Relaxed structures from a DFT study of an adlayer of C2H5 on Al-terminated Al3Ta(110)

They can include metastable forms and reference structures, such as a clean host or a free molecule. Learned potentials proposed many of the starting structures, and made any amorphous part.

A slab (Al66C20H50Ta18), relaxed in rev-vdW-DF2 with the first 48 atoms held:
154
Lattice="10.8783 0 0 -2.7196 12.8247 0 0 0 27.5" pbc="T T F"
Al 1.36 2.138 6
Al 4.079 2.138 6
Al 6.799 2.138 6
Al 9.518 2.138 6
Al -1.36 6.412 6
Al 1.36 6.412 6
Al 4.079 6.412 6
Al 6.799 6.412 6
Al -1.36 10.687 6
Al 1.36 10.687 6
Al 4.079 10.687 6
Al 6.799 10.687 6
Al 0 0 7.36
Ta 2.72 0 7.36
Al 5.439 0 7.36
Ta 8.159 0 7.36
Ta 0 4.275 7.36
Al 2.72 4.275 7.36
Ta 5.439 4.275 7.36
Al 8.159 4.275 7.36
Al 0 8.55 7.36
Ta 2.72 8.55 7.36
Al 5.439 8.55 7.36
Ta 8.159 8.55 7.36
Al 1.36 2.138 8.72
Al 4.079 2.138 8.72
Al 6.799 2.138 8.72
Al 9.518 2.138 8.72
Al -1.36 6.412 8.72
Al 1.36 6.412 8.72
Al 4.079 6.412 8.72
Al 6.799 6.412 8.72
Al -1.36 10.687 8.72
Al 1.36 10.687 8.72
Al 4.079 10.687 8.72
Al 6.799 10.687 8.72
Ta 0 0 10.079
Al 2.72 0 10.079
Ta 5.439 0 10.079
Al 8.159 0 10.079
Al 0 4.275 10.079
Ta 2.72 4.275 10.079
Al 5.439 4.275 10.079
Ta 8.159 4.275 10.079
Ta 0 8.55 10.079
Al 2.72 8.55 10.079
Ta 5.439 8.55 10.079
Al 8.159 8.55 10.079
Al 6.803 2.135 11.32
Al 1.356 6.421 11.337
Al 1.375 2.134 11.431
Al 6.812 6.401 11.44
Al 6.787 10.679 11.42
Al 4.098 2.117 11.491
Al 9.525 2.15 11.466
Al -1.345 6.433 11.482
Al 4.063 6.395 11.494
Al -1.378 10.702 11.457
Al 1.358 10.682 11.46
Al 4.077 10.676 11.491
Ta 8.146 0.017 12.717
Ta 0.034 4.301 12.733
Ta 5.48 4.251 12.727
Ta 2.707 8.546 12.736
Ta 8.148 8.562 12.721
Ta -0.008 12.801 12.73
Al 8.211 4.28 12.941
Al -0.02 8.627 12.94
Al 2.685 12.786 12.933
Al 10.858 0.026 12.978
Al 2.77 4.177 13.016
Al 5.417 8.435 13.013
Al 6.776 2.134 13.868
Al 1.425 6.399 13.889
Al 1.362 2.108 14.146
Al 6.725 10.595 14.114
Al 6.875 6.359 14.181
Al 9.485 2.149 14.311
Al -1.266 6.446 14.302
Al 1.35 10.584 14.279
Al -1.454 10.725 14.281
Al 4.087 2.011 14.396
Al 4.139 6.256 14.365
Al 4.069 10.814 14.398
H 7.232 0.001 15.675
H 2.772 12.69 15.697
H 0.15 8 15.772
H 8.104 12.275 15.921
H 6.432 3.943 16.006
H 8.564 5.226 15.973
C 7.594 5.757 16.027
C 5.963 10.137 15.986
C 3.688 12.147 15.978
C 1.335 2.21 16.148
H 2.345 6.438 16.134
C -0.69 7.346 16.054
H 3.392 7.815 16.051
H 6.023 7.985 16.135
C -1.905 11.617 16.102
H -1.048 12.312 16.072
H 7.928 2.69 16.237
C 3.417 6.724 16.217
H -1.534 8.043 16.194
H 4.886 10.094 16.223
H 5.696 2.051 16.323
C 8.991 2.397 16.279
H 0.669 4.269 16.293
H 7.614 8.746 16.305
C 0.995 10.421 16.274
H 0.4 1.727 16.438
C 4.602 2.21 16.372
H -0.052 10.121 16.395
H 2.123 1.547 16.51
H 4.497 3.299 16.509
H 2.406 4.071 16.533
H 6.3 11.029 16.54
H 9.514 3.311 16.616
C 6.551 8.857 16.551
H 1.03 11.466 16.628
C 1.428 3.606 16.736
C 6.608 4.798 16.666
H 7.766 6.633 16.663
H 5.633 5.267 16.821
H 8.82 0.31 16.963
H 1.589 8.453 16.987
H 2.913 9.614 17.006
C 1.83 9.506 17.162
C 9.12 1.297 17.341
H 0.611 6.142 17.345
C -0.368 6.64 17.372
H 3.808 0.446 17.464
H -1.678 9.933 17.548
C -2.007 10.982 17.5
C 3.726 11.973 17.499
C 4.09 1.496 17.632
H 6.964 4.412 17.639
H -1.111 5.877 17.645
H 10.145 1.194 17.724
C 3.838 6.443 17.66
H 6.443 8.808 17.65
H 1.276 3.616 17.832
H 4.5 11.273 17.849
H 3.827 5.37 17.905
H 4.844 6.826 17.884
H 7.842 11.007 17.885
H 2.769 11.634 17.905
H 6.663 0.116 17.977
H 3.217 2.005 18.061
H 8.481 1.516 18.213
H -0.331 7.366 18.204
H 1.636 9.705 18.232
H -1.386 11.537 18.223
H 4.867 1.494 18.414
H 3.142 6.94 18.359

A slab (Al66C20H50Ta18), relaxed in rev-vdW-DF2 with the first 48 atoms held:
154
Lattice="10.8783 0 0 -2.7196 12.8247 0 0 0 27.5" pbc="T T F"
Al 1.36 2.138 6
Al 4.079 2.138 6
Al 6.799 2.138 6
Al 9.518 2.138 6
Al -1.36 6.412 6
Al 1.36 6.412 6
Al 4.079 6.412 6
Al 6.799 6.412 6
Al -1.36 10.687 6
Al 1.36 10.687 6
Al 4.079 10.687 6
Al 6.799 10.687 6
Al 0 0 7.36
Ta 2.72 0 7.36
Al 5.439 0 7.36
Ta 8.159 0 7.36
Ta 0 4.275 7.36
Al 2.72 4.275 7.36
Ta 5.439 4.275 7.36
Al 8.159 4.275 7.36
Al 0 8.55 7.36
Ta 2.72 8.55 7.36
Al 5.439 8.55 7.36
Ta 8.159 8.55 7.36
Al 1.36 2.138 8.72
Al 4.079 2.138 8.72
Al 6.799 2.138 8.72
Al 9.518 2.138 8.72
Al -1.36 6.412 8.72
Al 1.36 6.412 8.72
Al 4.079 6.412 8.72
Al 6.799 6.412 8.72
Al -1.36 10.687 8.72
Al 1.36 10.687 8.72
Al 4.079 10.687 8.72
Al 6.799 10.687 8.72
Ta 0 0 10.079
Al 2.72 0 10.079
Ta 5.439 0 10.079
Al 8.159 0 10.079
Al 0 4.275 10.079
Ta 2.72 4.275 10.079
Al 5.439 4.275 10.079
Ta 8.159 4.275 10.079
Ta 0 8.55 10.079
Al 2.72 8.55 10.079
Ta 5.439 8.55 10.079
Al 8.159 8.55 10.079
Al 1.362 6.413 11.325
Al 6.8 2.124 11.444
Al 4.085 10.663 11.359
Al 6.791 10.666 11.414
Al 1.375 2.141 11.456
Al 4.092 2.139 11.465
Al 9.522 2.151 11.457
Al -1.341 6.437 11.47
Al 4.064 6.381 11.47
Al 6.812 6.388 11.454
Al -1.384 10.718 11.479
Al 1.366 10.706 11.475
Ta 2.723 0.029 12.744
Ta 0.027 4.31 12.723
Ta 5.46 4.264 12.738
Ta 2.721 8.537 12.71
Ta 8.15 8.547 12.714
Ta 5.447 12.799 12.714
Al 10.869 0.023 13.026
Al 2.742 4.203 12.95
Al 8.178 4.312 12.954
Al 5.435 8.36 12.971
Al -0.001 8.694 12.98
Al 2.718 12.8 12.97
Al 1.372 6.421 13.888
Al 4.128 10.607 13.978
Al 6.745 10.557 14.072
Al 6.838 2.003 14.182
Al 1.347 2.098 14.277
Al 4.071 2.115 14.274
Al 9.517 2.208 14.266
Al 4.068 6.296 14.338
Al 6.819 6.352 14.289
Al -1.274 6.535 14.262
Al -1.423 10.702 14.309
Al 1.399 10.704 14.304
H 7.981 3.715 15.69
H 9.67 4.059 15.732
H 0.332 8.006 15.743
C 5.538 10.305 15.808
H 2.099 5.807 15.887
C 8.944 3.257 15.965
H 3.204 3.705 15.978
H 4.924 3.671 16.007
C -0.575 7.433 16.013
H 2.59 7.501 16.014
H 4.513 10.709 15.987
H 5.511 1.015 16.139
C 6.526 1.431 16.096
C 4.046 3.011 16.107
C 2.979 6.471 16.1
H -1.36 8.203 16.098
H 5.105 8.181 16.062
H 8.423 5.656 16.167
C 7.471 6.206 16.216
C -1.824 11.355 16.214
H 8.084 11.887 16.17
C 1.056 2.043 16.3
C 1.649 11.064 16.295
H 6.127 11.097 16.308
H 2.391 11.881 16.315
H -1.091 12.17 16.33
H 8.486 0.454 16.442
H 0.138 1.452 16.471
H 7.761 7.223 16.511
H 6.461 2.388 16.628
H 6.696 8.688 16.641
C 5.65 8.997 16.566
H 1.869 1.39 16.655
H 0.269 4.036 16.732
H 0.721 11.526 16.664
C 7.452 0.468 16.826
H 4.338 12.277 16.763
H 2.99 9.421 16.872
C 1.004 3.329 17.121
H 1.956 3.863 17.131
H 6.281 4.568 17.068
C 2.086 9.937 17.23
C 6.643 5.574 17.327
H 0.44 5.995 17.315
H 1.309 9.165 17.33
C -0.359 6.745 17.357
H 8.362 9.624 17.382
C -1.789 10.447 17.443
H 3.868 1.25 17.458
C 4.018 2.341 17.494
C 8.936 2.981 17.473
C 3.34 6.216 17.568
H 5.767 6.184 17.559
H 5.247 9.085 17.589
H -0.8 9.988 17.584
H 3.809 5.237 17.726
H -1.265 6.241 17.721
H 9.569 2.14 17.782
H 7.924 2.78 17.84
H 7.507 0.698 17.903
H 4.027 6.99 17.94
H 4.963 2.501 18.034
H 9.292 3.869 18.019
H 3.221 2.748 18.133
H -0.071 7.478 18.133
H 0.743 3.13 18.174
H 2.439 6.264 18.203
H 2.305 10.31 18.247
H 7.232 5.476 18.257
H -2.021 11.013 18.363

A slab (Al66C24H60Ta18), relaxed in rev-vdW-DF2 with the first 48 atoms held:
168
Lattice="10.8783 0 0 -2.7196 12.8247 0 0 0 27.5" pbc="T T F"
Al 1.36 2.138 6
Al 4.079 2.138 6
Al 6.799 2.138 6
Al 9.518 2.138 6
Al -1.36 6.412 6
Al 1.36 6.412 6
Al 4.079 6.412 6
Al 6.799 6.412 6
Al -1.36 10.687 6
Al 1.36 10.687 6
Al 4.079 10.687 6
Al 6.799 10.687 6
Al 0 0 7.36
Ta 2.72 0 7.36
Al 5.439 0 7.36
Ta 8.159 0 7.36
Ta 0 4.275 7.36
Al 2.72 4.275 7.36
Ta 5.439 4.275 7.36
Al 8.159 4.275 7.36
Al 0 8.55 7.36
Ta 2.72 8.55 7.36
Al 5.439 8.55 7.36
Ta 8.159 8.55 7.36
Al 1.36 2.138 8.72
Al 4.079 2.138 8.72
Al 6.799 2.138 8.72
Al 9.518 2.138 8.72
Al -1.36 6.412 8.72
Al 1.36 6.412 8.72
Al 4.079 6.412 8.72
Al 6.799 6.412 8.72
Al -1.36 10.687 8.72
Al 1.36 10.687 8.72
Al 4.079 10.687 8.72
Al 6.799 10.687 8.72
Ta 0 0 10.079
Al 2.72 0 10.079
Ta 5.439 0 10.079
Al 8.159 0 10.079
Al 0 4.275 10.079
Ta 2.72 4.275 10.079
Al 5.439 4.275 10.079
Ta 8.159 4.275 10.079
Ta 0 8.55 10.079
Al 2.72 8.55 10.079
Ta 5.439 8.55 10.079
Al 8.159 8.55 10.079
Al 4.081 2.124 11.341
Al 6.801 6.399 11.341
Al -1.358 10.674 11.341
Al 6.776 2.121 11.461
Al 9.525 2.141 11.455
Al 1.388 2.175 11.481
Al 1.367 6.416 11.455
Al 9.495 6.396 11.462
Al 4.108 6.45 11.481
Al 1.337 10.671 11.462
Al 4.086 10.691 11.455
Al 6.827 10.725 11.481
Ta 8.148 0.018 12.685
Ta -0.01 4.293 12.685
Ta 2.709 8.568 12.685
Ta 2.723 0.008 12.862
Al 8.172 4.09 12.913
Ta 5.443 4.283 12.862
Al 0.013 8.365 12.913
Ta 8.162 8.557 12.862
Al 2.733 12.64 12.913
Al -0.015 0.181 12.998
Al 2.704 4.456 12.998
Al 5.424 8.731 12.997
Al 4.003 2.139 13.885
Al 6.723 6.414 13.885
Al -1.436 10.689 13.885
Al 6.691 1.886 14.235
Al 1.288 2.411 14.245
Al 9.411 6.16 14.235
Al 4.008 6.685 14.244
Al 1.252 10.436 14.235
Al 6.728 10.961 14.244
Al 9.44 2.101 14.415
Al 1.281 6.376 14.414
Al 4.001 10.651 14.414
C 3.479 0.506 15.256
C 6.199 4.78 15.256
C 8.919 9.055 15.256
H 7.105 4.176 15.38
H -1.053 8.452 15.379
H 1.666 12.727 15.38
H 2.824 3.912 15.615
H 5.544 8.186 15.614
H -2.614 12.461 15.615
H 3.861 1.484 15.694
H 6.581 5.757 15.694
H -1.578 10.033 15.694
C 1.983 3.302 15.978
H 1.141 4.015 15.969
C 4.704 7.576 15.977
H 3.862 8.29 15.968
C 7.423 11.851 15.978
H 6.582 12.565 15.968
H 4.856 3.323 16.099
H 7.576 7.597 16.098
H -0.583 11.874 16.099
H 7.621 0.966 16.231
H -0.537 5.241 16.231
H 2.181 9.516 16.231
C 2.469 0.07 16.307
H 1.581 0.711 16.332
C 6.762 1.654 16.252
C 5.188 4.344 16.307
H 4.301 4.986 16.331
C 9.482 5.928 16.252
C 7.908 8.618 16.306
H 7.02 9.26 16.331
C 1.322 10.204 16.252
H 0.032 1.803 16.376
C 9.926 2.3 16.42
H 2.752 6.078 16.375
C 1.768 6.575 16.419
H 5.471 10.352 16.376
C 4.488 10.85 16.42
H -0.701 3.37 16.473
H 2.018 7.646 16.471
H 4.739 11.92 16.473
H 7.197 2.605 16.59
H -0.961 6.88 16.591
H 1.758 11.155 16.59
H 5.389 0.173 17.117
H 8.11 4.447 17.116
H -0.051 8.723 17.117
H 2.912 0.072 17.319
C 5.822 1.155 17.344
H 5.631 4.346 17.319
C 8.543 5.429 17.344
H 8.35 8.621 17.319
C 0.382 9.706 17.345
C 2.26 2.898 17.423
C 4.981 7.173 17.422
C 7.699 11.447 17.422
H 3.103 2.205 17.53
H 5.824 6.48 17.529
H 8.541 10.753 17.53
H 4.994 1.847 17.553
H 7.715 6.121 17.554
H -0.445 10.398 17.554
H 8.929 0.875 17.805
C 9.326 1.898 17.777
H 0.774 5.15 17.806
C 1.169 6.174 17.776
H 3.491 9.424 17.805
C 3.888 10.448 17.776
H 1.391 2.423 17.901
H 4.112 6.697 17.9
H 6.829 10.972 17.9
H 2.514 3.787 18.025
H 5.235 8.062 18.023
H 7.953 12.336 18.024
H 8.517 2.567 18.097
H 0.359 6.842 18.096
H 3.078 11.116 18.096
H 6.376 1.042 18.294
H 9.097 5.316 18.294
H 0.937 9.592 18.294
H 10.107 1.959 18.558
H 1.95 6.237 18.557
H 4.669 10.508 18.557

A slab (Al66C24H60Ta18), relaxed in rev-vdW-DF2 with the first 48 atoms held:
168
Lattice="10.8783 0 0 -2.7196 12.8247 0 0 0 27.5" pbc="T T F"
Al 1.36 2.138 6
Al 4.079 2.138 6
Al 6.799 2.138 6
Al 9.518 2.138 6
Al -1.36 6.412 6
Al 1.36 6.412 6
Al 4.079 6.412 6
Al 6.799 6.412 6
Al -1.36 10.687 6
Al 1.36 10.687 6
Al 4.079 10.687 6
Al 6.799 10.687 6
Al 0 0 7.36
Ta 2.72 0 7.36
Al 5.439 0 7.36
Ta 8.159 0 7.36
Ta 0 4.275 7.36
Al 2.72 4.275 7.36
Ta 5.439 4.275 7.36
Al 8.159 4.275 7.36
Al 0 8.55 7.36
Ta 2.72 8.55 7.36
Al 5.439 8.55 7.36
Ta 8.159 8.55 7.36
Al 1.36 2.138 8.72
Al 4.079 2.138 8.72
Al 6.799 2.138 8.72
Al 9.518 2.138 8.72
Al -1.36 6.412 8.72
Al 1.36 6.412 8.72
Al 4.079 6.412 8.72
Al 6.799 6.412 8.72
Al -1.36 10.687 8.72
Al 1.36 10.687 8.72
Al 4.079 10.687 8.72
Al 6.799 10.687 8.72
Ta 0 0 10.079
Al 2.72 0 10.079
Ta 5.439 0 10.079
Al 8.159 0 10.079
Al 0 4.275 10.079
Ta 2.72 4.275 10.079
Al 5.439 4.275 10.079
Ta 8.159 4.275 10.079
Ta 0 8.55 10.079
Al 2.72 8.55 10.079
Ta 5.439 8.55 10.079
Al 8.159 8.55 10.079
Al 6.8 6.393 11.341
Al -1.357 10.664 11.344
Al 4.076 2.13 11.35
Al 1.363 6.412 11.445
Al 4.078 10.7 11.439
Al 6.773 2.129 11.481
Al 9.52 2.144 11.456
Al 1.381 2.172 11.482
Al 4.109 6.445 11.483
Al 9.487 6.396 11.462
Al 1.336 10.672 11.459
Al 6.821 10.719 11.505
Ta 8.138 0.028 12.677
Ta -0.015 4.312 12.679
Ta 2.699 8.56 12.674
Al 8.171 4.095 12.908
Ta 5.438 4.274 12.873
Al 0.006 8.348 12.907
Ta 8.153 8.544 12.855
Al 2.722 12.701 12.885
Ta -0.007 12.815 12.879
Al 10.85 0.119 13.001
Al 2.7 4.437 12.989
Al 5.423 8.705 12.992
Al 4.002 2.109 13.915
Al 6.71 6.416 13.884
Al -1.479 10.676 13.888
Al 1.26 2.367 14.231
Al 3.991 6.685 14.243
Al 1.241 10.453 14.234
Al 4.013 10.643 14.233
Al 6.69 1.834 14.349
Al 9.453 2.036 14.318
Al 9.391 6.145 14.274
Al 6.688 10.995 14.326
Al 1.268 6.348 14.412
C 3.315 0.447 15.288
C 6.198 4.809 15.269
C 8.834 9.08 15.272
H 7.099 4.199 15.399
H -1.176 8.43 15.393
H 1.432 12.588 15.482
H 2.892 3.788 15.554
H 5.494 8.207 15.633
H 3.77 1.387 15.736
H 6.583 5.783 15.709
H -1.624 10.031 15.728
H 7.739 12.638 15.834
C 1.993 3.277 15.933
H 1.241 4.082 15.877
C 4.647 7.597 15.98
H 3.812 8.318 15.953
H 0.503 8.812 15.978
H 4.851 3.356 16.099
H 7.488 7.622 16.073
C 1.087 9.731 16.143
H -0.86 11.9 16.072
H 4.308 12.203 16.081
H 1.316 0.751 16.16
H -0.367 3.351 16.196
H 2.127 9.366 16.166
C 3.769 11.253 16.151
H 2.715 11.55 16.239
C 7.117 11.795 16.181
C 2.195 0.101 16.261
C 9.658 2.668 16.254
H 8.798 3.353 16.283
C 5.166 4.382 16.3
H 4.275 5.017 16.287
H -0.638 5.266 16.319
C 9.427 6.005 16.309
C 7.796 8.648 16.291
H 6.901 9.277 16.286
H 6.125 12.255 16.324
C 6.705 1.746 16.409
H 2.677 5.805 16.381
C 1.796 6.467 16.415
H 7.578 1.08 16.472
H 2.211 7.478 16.455
H -0.952 6.946 16.587
H 7.101 2.722 16.722
H 2.528 0.15 17.311
H 5.186 0.383 17.28
H 5.578 4.409 17.324
H 7.93 4.711 17.313
H 8.212 8.657 17.314
C 2.23 2.94 17.402
C 4.893 7.17 17.422
H 5.18 10.097 17.352
C 4.175 10.526 17.426
C 5.715 1.318 17.497
C 8.489 5.645 17.464
H 5.778 6.534 17.538
C 0.749 10.282 17.525
H -2.242 10.896 17.504
C 7.63 11.334 17.544
H -0.21 1.31 17.633
C 9.756 1.915 17.577
H 2.979 2.155 17.556
H 4.965 2.091 17.705
H 7.76 6.432 17.692
H 3.493 9.701 17.675
H -0.326 10.466 17.657
H 8.913 1.239 17.769
C 1.14 6.223 17.782
H 1.269 11.224 17.758
H 1.315 2.62 17.915
H 2.603 3.833 17.936
H 0.648 5.245 17.878
H 4.043 6.62 17.851
H 0.396 6.993 18.031
H 6.977 10.593 18.022
H 5.059 8.051 18.064
H 7.693 12.186 18.24
H 1.041 9.558 18.307
H 4.173 11.215 18.291
H 6.257 1.157 18.448
H 9.79 2.63 18.421
H 9.081 5.501 18.386
H 1.914 6.269 18.57

A slab (Al66C24H60Ta18), relaxed in rev-vdW-DF2 with the first 48 atoms held:
168
Lattice="10.8783 0 0 -2.7196 12.8247 0 0 0 27.5" pbc="T T F"
Al 1.36 2.138 6
Al 4.079 2.138 6
Al 6.799 2.138 6
Al 9.518 2.138 6
Al -1.36 6.412 6
Al 1.36 6.412 6
Al 4.079 6.412 6
Al 6.799 6.412 6
Al -1.36 10.687 6
Al 1.36 10.687 6
Al 4.079 10.687 6
Al 6.799 10.687 6
Al 0 0 7.36
Ta 2.72 0 7.36
Al 5.439 0 7.36
Ta 8.159 0 7.36
Ta 0 4.275 7.36
Al 2.72 4.275 7.36
Ta 5.439 4.275 7.36
Al 8.159 4.275 7.36
Al 0 8.55 7.36
Ta 2.72 8.55 7.36
Al 5.439 8.55 7.36
Ta 8.159 8.55 7.36
Al 1.36 2.138 8.72
Al 4.079 2.138 8.72
Al 6.799 2.138 8.72
Al 9.518 2.138 8.72
Al -1.36 6.412 8.72
Al 1.36 6.412 8.72
Al 4.079 6.412 8.72
Al 6.799 6.412 8.72
Al -1.36 10.687 8.72
Al 1.36 10.687 8.72
Al 4.079 10.687 8.72
Al 6.799 10.687 8.72
Ta 0 0 10.079
Al 2.72 0 10.079
Ta 5.439 0 10.079
Al 8.159 0 10.079
Al 0 4.275 10.079
Ta 2.72 4.275 10.079
Al 5.439 4.275 10.079
Ta 8.159 4.275 10.079
Ta 0 8.55 10.079
Al 2.72 8.55 10.079
Ta 5.439 8.55 10.079
Al 8.159 8.55 10.079
Al 4.095 2.104 11.323
Al 6.796 6.401 11.337
Al -1.358 10.675 11.341
Al 6.786 2.127 11.447
Al 9.547 2.148 11.452
Al 1.343 6.428 11.454
Al 9.492 6.409 11.494
Al 4.097 6.456 11.48
Al 1.338 10.668 11.454
Al 4.088 10.7 11.459
Al 6.824 10.734 11.473
Al 1.41 2.163 11.634
Ta 8.148 0.045 12.685
Ta -0.028 4.308 12.746
Ta 2.702 8.586 12.683
Ta 0.022 12.762 12.772
Al -0.004 0.156 12.919
Al 8.143 4.138 12.88
Ta 5.416 4.288 12.855
Al 0 8.444 12.894
Ta 8.152 8.569 12.887
Al 2.733 12.631 12.924
Al 2.702 4.505 13.004
Al 5.412 8.707 12.995
Al 3.771 2.198 13.806
Al 6.717 6.42 13.875
Al -1.433 10.713 13.899
Al 6.59 1.926 14.189
Al 6.707 10.938 14.213
Al 9.427 2.117 14.305
Al 9.422 6.148 14.321
Al 1.327 6.531 14.325
Al 4.008 6.689 14.263
Al 1.24 10.481 14.278
Al 3.978 10.606 14.421
Al 0.935 3.689 15.063
C 3.309 0.746 15.194
C 6.189 4.78 15.227
C 8.882 9.087 15.286
H 1.32 12.764 15.255
H 7.088 4.171 15.375
H -1.094 8.481 15.415
H 3.98 1.552 15.619
H 5.54 8.141 15.625
H 8.213 12.488 15.558
H 6.57 5.756 15.673
H -1.615 10.067 15.717
C 7.379 11.876 15.932
H 6.531 12.581 15.895
H 4.782 3.358 15.995
C 4.692 7.555 16.011
H 3.887 8.308 16.03
H 1.373 1.159 16.128
H 7.553 7.62 16.132
H 0.489 7.936 16.129
H 2.201 7.962 16.055
H 7.464 0.956 16.184
C 6.635 1.679 16.201
C 5.135 4.362 16.236
H 4.267 5.029 16.22
C 1.365 7.277 16.237
H -0.81 12.309 16.187
C 2.251 0.521 16.251
H -0.022 1.993 16.327
C 9.812 2.359 16.328
C 7.865 8.649 16.332
H 6.967 9.275 16.341
C 1.256 10.505 16.324
H 9.891 3.459 16.426
H -0.462 5.387 16.434
C 9.48 5.972 16.374
H 2.073 9.784 16.43
H 5.467 10.383 16.37
C 4.467 10.846 16.418
H 7.105 2.612 16.543
H 1.738 11.469 16.546
H 4.682 11.925 16.46
H 2.855 3.047 16.621
H 2.406 4.723 16.729
C 1.988 3.707 16.755
H -1.101 6.96 16.752
H 5.248 0.227 17.089
H 8.078 4.421 17.11
H 2.644 0.681 17.272
C 5.671 1.218 17.294
H 5.53 4.338 17.268
C 8.504 5.39 17.398
C 5.012 7.144 17.445
H 8.295 8.669 17.35
H -0.272 9.278 17.355
C 7.646 11.501 17.387
H 4.83 1.909 17.469
H 5.854 6.447 17.516
C 0.275 10.225 17.465
H 8.443 10.762 17.513
H 8.847 0.825 17.617
H 7.668 6.072 17.6
H -0.464 11.022 17.605
C 9.236 1.848 17.668
C 1.439 6.821 17.692
H 3.495 9.411 17.814
C 3.889 10.436 17.782
H 2.318 6.202 17.906
H 6.752 11.097 17.884
H 8.42 2.486 18.028
H 0.558 6.25 18.013
H 4.165 6.667 17.953
H 5.291 8.03 18.042
H 7.956 12.391 17.96
C 1.382 3.438 18.134
H 3.083 11.103 18.112
H 6.206 1.137 18.258
H 1.18 2.368 18.281
H 0.436 3.974 18.299
H 10.012 1.859 18.449
H 9.013 5.239 18.368
H 1.508 7.701 18.357
H 0.827 10.151 18.42
H 4.68 10.494 18.553
H 2.078 3.747 18.933

A slab (Al66C24H60Ta18), relaxed in rev-vdW-DF2 with the first 48 atoms held:
168
Lattice="10.8783 0 0 -2.7196 12.8247 0 0 0 27.5" pbc="T T F"
Al 1.36 2.138 6
Al 4.079 2.138 6
Al 6.799 2.138 6
Al 9.518 2.138 6
Al -1.36 6.412 6
Al 1.36 6.412 6
Al 4.079 6.412 6
Al 6.799 6.412 6
Al -1.36 10.687 6
Al 1.36 10.687 6
Al 4.079 10.687 6
Al 6.799 10.687 6
Al 0 0 7.36
Ta 2.72 0 7.36
Al 5.439 0 7.36
Ta 8.159 0 7.36
Ta 0 4.275 7.36
Al 2.72 4.275 7.36
Ta 5.439 4.275 7.36
Al 8.159 4.275 7.36
Al 0 8.55 7.36
Ta 2.72 8.55 7.36
Al 5.439 8.55 7.36
Ta 8.159 8.55 7.36
Al 1.36 2.138 8.72
Al 4.079 2.138 8.72
Al 6.799 2.138 8.72
Al 9.518 2.138 8.72
Al -1.36 6.412 8.72
Al 1.36 6.412 8.72
Al 4.079 6.412 8.72
Al 6.799 6.412 8.72
Al -1.36 10.687 8.72
Al 1.36 10.687 8.72
Al 4.079 10.687 8.72
Al 6.799 10.687 8.72
Ta 0 0 10.079
Al 2.72 0 10.079
Ta 5.439 0 10.079
Al 8.159 0 10.079
Al 0 4.275 10.079
Ta 2.72 4.275 10.079
Al 5.439 4.275 10.079
Ta 8.159 4.275 10.079
Ta 0 8.55 10.079
Al 2.72 8.55 10.079
Ta 5.439 8.55 10.079
Al 8.159 8.55 10.079
Al 4.079 2.115 11.343
Al -1.358 10.667 11.341
Al 9.52 2.149 11.443
Al 6.797 6.408 11.361
Al 4.081 10.687 11.443
Al 6.776 2.122 11.454
Al 1.377 2.165 11.502
Al 1.365 6.419 11.459
Al 4.102 6.447 11.453
Al 9.495 6.405 11.477
Al 1.33 10.669 11.474
Al 6.83 10.717 11.484
Ta 8.14 0.006 12.673
Ta -0.018 4.305 12.676
Ta 2.712 8.587 12.686
Al 8.167 4.155 12.888
Ta 5.434 4.261 12.865
Al 0.02 8.364 12.918
Ta 8.162 8.546 12.873
Al 2.723 12.643 12.901
Ta -0.006 12.816 12.863
Al -0.016 0.141 13.006
Al 2.69 4.37 12.985
Al 5.419 8.745 12.996
Al 3.968 2.111 13.894
Al 6.704 6.392 13.938
Al -1.425 10.677 13.88
Al 3.997 6.569 14.145
Al 6.69 1.93 14.207
Al 9.458 2.085 14.233
Al 1.251 2.434 14.318
Al 9.412 6.127 14.338
Al 1.31 6.294 14.332
Al 1.263 10.396 14.324
Al 6.731 10.973 14.269
Al 4.042 10.76 14.411
C 3.347 0.491 15.271
C 6.032 4.684 15.269
C 8.913 9.089 15.277
H -1.053 8.497 15.414
H 1.486 12.654 15.421
H 6.839 3.969 15.477
H 5.676 8.033 15.491
H 3.764 1.437 15.738
H 6.527 5.6 15.723
H 4.009 8.218 15.684
H -1.611 10.075 15.715
H 2.324 4.062 15.836
C 4.795 7.462 15.822
H 7.895 12.618 15.753
H 5.879 0.363 15.985
H -0.76 11.868 16.029
H 7.53 0.823 16.139
C 6.515 1.252 16.12
C 9.244 2.704 16.148
H 4.55 3.353 16.062
H 9.802 3.643 16.075
H 4.012 5.03 16.072
H 7.609 7.604 16.114
C 7.188 11.836 16.074
H 6.219 12.365 16.099
H 1.374 0.697 16.213
H 8.197 3.026 16.224
C 1.695 3.221 16.176
C 4.886 4.383 16.224
H 2.422 7.564 16.22
C 2.269 0.067 16.256
H 0.709 3.689 16.326
C 1.538 6.917 16.273
H 0.707 7.636 16.31
C 7.886 8.644 16.303
H 6.975 9.248 16.269
H -0.556 5.354 16.438
C 9.454 6.026 16.396
H 1.997 9.448 16.398
C 1.248 10.248 16.379
H 5.369 10.073 16.484
C 4.351 10.493 16.457
H -1.017 6.997 16.713
H 3.717 9.623 16.655
H 1.802 11.15 16.683
H 2.645 0.078 17.293
H 5.184 4.473 17.281
H 7.911 4.681 17.254
C 4.95 7.181 17.313
H 8.286 8.699 17.33
H -0.305 9.001 17.349
H -0.266 1.513 17.37
C 9.621 1.977 17.43
C 6.219 1.877 17.482
H 3.199 2.278 17.491
C 2.203 2.741 17.535
C 8.476 5.59 17.492
H 5.785 6.508 17.542
C 0.27 9.923 17.512
H 8.53 10.909 17.545
C 7.544 11.385 17.486
H 5.145 2.035 17.646
H 6.714 2.846 17.636
C 1.606 6.157 17.596
H 8.911 1.178 17.68
H 2.493 5.514 17.651
H 7.754 6.378 17.743
H -0.443 10.728 17.721
C 4.204 11.404 17.675
H 4.93 12.225 17.693
H 0.737 5.514 17.785
H 4.05 6.746 17.762
H 5.153 8.128 17.847
H 3.205 11.854 17.762
H 6.819 10.675 17.906
H 1.533 2.013 18.009
H 2.288 3.587 18.236
H 7.572 12.249 18.172
H 6.561 1.218 18.298
H 9.635 2.674 18.29
H 9.03 5.378 18.425
H 1.669 6.868 18.44
H 0.837 9.767 18.449
H 4.366 10.816 18.597
